Crystal record: La2Ni3Sn (P-6m2)

This crystal was derived from La2Ni3Ge (P-6m2; itself a constructed crystal) by replacing Ge by Sn.

Our DFT code relaxed the cell in r2SCAN, with our DFT code's soft PAW datasets, plane waves to 500 eV, Gaussian smearing of 0.1 eV. A copy was also relaxed with PBEsol (our DFT code).

Computing times, on virtual CPUs of a shared AMD EPYC server
Method | k-points | One run
r2SCAN (our DFT code) | 10×10×4 | 54 s on 1 CPU
PBEsol (our DFT code) | 10×10×4 | 30 s on 1 CPU
r2SCAN+SOC (our DFT code) | 10×10×4 | 2.4 min on 1 CPU
HSE06 (our DFT code) | 8×8×3 | 48 s on 4 CPUs
HISS (our DFT code) | 8×8×3 | 57 s on 4 CPUs
One run is the wall time to compute the 6-atom cell from scratch, at fixed geometry with those k-points, plus any analysis of its bands, orbitals and charges, which differs between methods.

The properties listed below are for a state with no moment on Ni. The plasma energy is the unscreened one, from the bands' slopes on the Fermi surface, which was sampled on a fine grid of its own, and not on the k-mesh. It is not the plasmon's energy, which is shifted by transitions between bands. Among metals that have been measured, Drude fits to optical data mostly come within 10% of such values for simple and noble metals. They are up to about 40% lower for transition metals and their compounds, and lower still for strongly correlated ones. The mean over directions is a root mean square. The product ρλ of resistivity and mean free path follows from the Fermi surface alone, which was sampled on a fine grid of its own, and not on the k-mesh. It assumes one mean free path λ for all electrons, and gives neither ρ nor λ by itself. The smaller it is, the less resistivity a thin film's or wire's surfaces add. As a guide to real films it is rough: among metals that have been measured, fits to resistivity against thickness match it for some, and are larger for most, at times tenfold. The mean over directions is a harmonic one, and can be far from the value in any one direction: here the values in the basal plane and along c differ by a factor of up to 2.2.

data_La2Ni3Sn
_symmetry_space_group_name_H-M 'P-6m2'
_symmetry_Int_Tables_number 187
_cell_length_a 4.265
_cell_length_b 4.265
_cell_length_c 8.29
_cell_angle_alpha 90
_cell_angle_beta 90
_cell_angle_gamma 120
loop_
_atom_site_label
_atom_site_fract_x
_atom_site_fract_y
_atom_site_fract_z
Ni1 0.3333 0.6667 0
Ni2 0.3333 0.6667 0.5
Ni3 0.6667 0.3333 0
Sn1 0.6667 0.3333 0.5
La1 0 0 0.2281

Formation energy (eV/atom): r2SCAN gives −0.389, PBEsol gives −0.385
Volume per atom (Å³): r2SCAN gives 21.76, PBEsol gives 20.96
Drude plasma energy (mean over directions), in eV: r2SCAN gives 3.18, PBEsol gives 3.18
Resistivity times mean free path, ρλ (mean over directions), in 10⁻¹⁶ Ω m²: r2SCAN gives 18.2, PBEsol gives 17.5

It has no band gap in r2SCAN. It has none in HSE06 or HISS either. r2SCAN-L in the program VASP has no result, as it failed a test of convergence.

At 0 K, PBEsol finds an imaginary vibration in a supercell of 600 atoms, which may only come from too few k-points, though PBEsol in the program VASP finds no imaginary vibration at the zone centre.